Relaxed surfaces of RhAl (Pm-3m)

Miller indices refer to the conventional cell with roughly a = 3.0 Å. A slab's termination, or an adsorbate's site, needn't be the most stable one. Unless it was free, the lattice is the bulk crystal's, which may come from another functional.

A (110) slab (7 Al and 7 Rh atoms), relaxed in PBEsol:
14
Lattice="2.9719 0 0 0 4.2029 0 0 0 26.9486" pbc="T T F"
Al 1.486 0 7.08
Rh 0 2.101 7.267
Al 1.486 2.101 9.246
Rh 0 0 9.318
Al 1.486 0 11.364
Rh 0 2.101 11.386
Rh 0 0 13.474
Al 1.486 2.101 13.474
Al 1.486 0 15.585
Rh 0 2.101 15.562
Rh 0 0 17.63
Al 1.486 2.101 17.703
Rh 0 2.101 19.682
Al 1.486 0 19.868

A (211) slab (26 Al and 26 Rh atoms), relaxed in PBEsol:
52
Lattice="5.1474 0 0 0 8.4057 0 0 0 30.1124" pbc="T T F"
Al 0.837 0.001 7.283
Rh 3.441 0.001 7.39
Al 4.231 2.157 8.321
Al 4.23 6.252 8.324
Rh 1.634 2.07 8.478
Rh 1.633 6.336 8.478
Al 2.533 4.203 9.42
Al 2.515 0 9.623
Rh 5.095 4.204 9.584
Rh 5.085 0 9.704
Al 0.828 2.118 10.794
Rh 3.404 2.118 10.836
Al 0.826 6.289 10.796
Rh 3.402 6.288 10.838
Al 4.254 -0.001 12.035
Rh 1.711 4.204 12.043
Al 4.283 4.204 11.972
Rh 1.694 0 12.051
Al 2.566 2.107 13.224
Rh 5.139 2.104 13.246
Al 2.561 6.299 13.233
Rh 5.133 6.301 13.248
Al 0.86 4.205 14.438
Rh 3.425 0 14.461
Rh 3.438 4.203 14.452
Al 0.849 8.403 14.451
Rh 1.722 2.101 15.652
Al 4.298 2.104 15.662
Rh 1.709 6.304 15.66
Al 4.287 6.302 15.674
Rh 0.014 4.206 16.865
Al 2.586 4.208 16.88
Rh 0.009 8.403 16.866
Al 2.581 8.4 16.888
Al 0.894 2.102 18.077
Rh 3.453 2.101 18.061
Al 0.864 6.304 18.14
Rh 3.437 6.304 18.069
Rh 1.745 4.219 19.274
Al 4.321 4.218 19.317
Rh 1.743 8.389 19.276
Al 4.32 8.39 19.318
Rh 0.063 2.101 20.408
Al 2.632 2.102 20.489
Rh 0.052 6.304 20.528
Al 2.615 6.304 20.692
Rh 3.514 0.031 21.634
Rh 3.514 4.171 21.634
Al 0.917 4.256 21.788
Al 0.917 8.35 21.791
Rh 1.706 2.101 22.723
Al 4.31 2.101 22.83

A (210) slab (24 Al and 24 Rh atoms), relaxed in PBEsol:
48
Lattice="5.9438 0 0 0 6.6453 0 0 0 30.2888" pbc="T T F"
Al 1.486 6.128 7.348
Rh 2.999 1.316 7.981
Rh 5.916 1.316 7.981
Al 1.486 3.235 8.41
Al 4.458 3.319 8.421
Rh 0.004 5.216 9.139
Rh 2.968 5.216 9.139
Al 1.486 0.647 9.833
Al 4.458 0.567 9.79
Rh 2.978 2.635 10.539
Rh 5.938 2.635 10.539
Al 1.486 4.628 11.093
Al 4.458 4.626 11.13
Rh 0 6.621 11.838
Rh 2.972 6.621 11.838
Al 1.486 1.98 12.476
Al 4.458 1.975 12.475
Rh 0.003 3.979 13.156
Rh 2.969 3.979 13.156
Al 1.486 5.97 13.807
Al 4.458 5.971 13.811
Rh 0 1.326 14.487
Rh 2.972 1.326 14.487
Al 1.486 3.322 15.147
Al 4.458 3.324 15.141
Rh 0 5.319 15.802
Rh 2.972 5.319 15.802
Al 1.486 0.674 16.478
Al 4.458 0.675 16.482
Rh 2.975 2.667 17.133
Rh 5.941 2.667 17.133
Al 1.486 4.67 17.814
Al 4.458 4.665 17.813
Rh 0 0.024 18.451
Rh 2.972 0.024 18.451
Al 1.486 2.02 19.159
Al 4.458 2.017 19.195
Rh 0.006 4.011 19.75
Rh 2.966 4.011 19.75
Al 4.458 5.999 20.456
Al 1.486 6.079 20.498
Rh 2.976 1.43 21.15
Rh 5.94 1.43 21.15
Al 1.486 3.327 21.868
Al 4.458 3.41 21.879
Rh 0.027 5.329 22.307
Rh 2.945 5.329 22.307
Al 4.458 0.517 22.94

A (221) slab (30 Al and 30 Rh atoms), relaxed in PBEsol:
60
Lattice="6.6453 0 0 -2.6581 7.9744 0 0 0 29.1994" pbc="T T F"
Rh 0.137 0.045 7.378
Al 0.693 2.421 7.737
Al -0.658 6.452 7.742
Rh 2.728 0.918 8.287
Rh 1.353 4.875 8.286
Al 3.395 3.351 8.547
Al 2.051 7.328 8.525
Rh 5.312 1.805 9.195
Rh 4.005 5.734 9.19
Al -0.678 4.204 9.532
Al 0.686 0.231 9.672
Rh 1.34 2.675 10.2
Rh 0.027 6.642 10.198
Al 3.343 1.113 10.634
Al 2.014 5.104 10.635
Rh 3.996 3.55 11.158
Rh 2.66 7.529 11.178
Al -0.666 1.998 11.597
Al -1.99 5.978 11.596
Rh 1.337 0.447 12.142
Rh 0.005 4.431 12.138
Al 2.004 2.886 12.624
Al 0.673 6.867 12.627
Rh 3.989 1.336 13.132
Rh 2.663 5.312 13.135
Al 4.655 3.768 13.599
Al 3.325 7.752 13.603
Rh -0.002 2.213 14.102
Rh -1.329 6.204 14.097
Al 1.994 0.665 14.6
Al 0.665 4.652 14.6
Rh 2.658 3.099 15.102
Rh 1.331 7.091 15.098
Al 4.649 1.551 15.596
Al 3.319 5.535 15.6
Rh 5.311 3.992 16.065
Rh 3.985 7.967 16.068
Al 0.656 2.437 16.572
Al -0.675 6.417 16.576
Rh 2.65 0.882 17.058
Rh 1.324 4.873 17.061
Al 3.319 3.326 17.604
Al 1.995 7.305 17.603
Rh 5.314 1.775 18.021
Rh 3.979 5.753 18.042
Al 0.644 0.216 18.565
Al -0.685 4.2 18.564
Rh 1.302 2.662 19.001
Rh -0.011 6.629 19
Al 3.301 1.098 19.527
Al 2.007 5.1 19.668
Rh 3.969 3.57 20.01
Rh 2.662 7.498 20.005
Al 5.924 1.976 20.674
Al 4.58 5.953 20.653
Rh 1.259 0.411 20.913
Rh -0.024 4.429 20.914
Al 1.987 2.852 21.458
Al 0.636 6.883 21.463
Rh 3.85 1.285 21.821
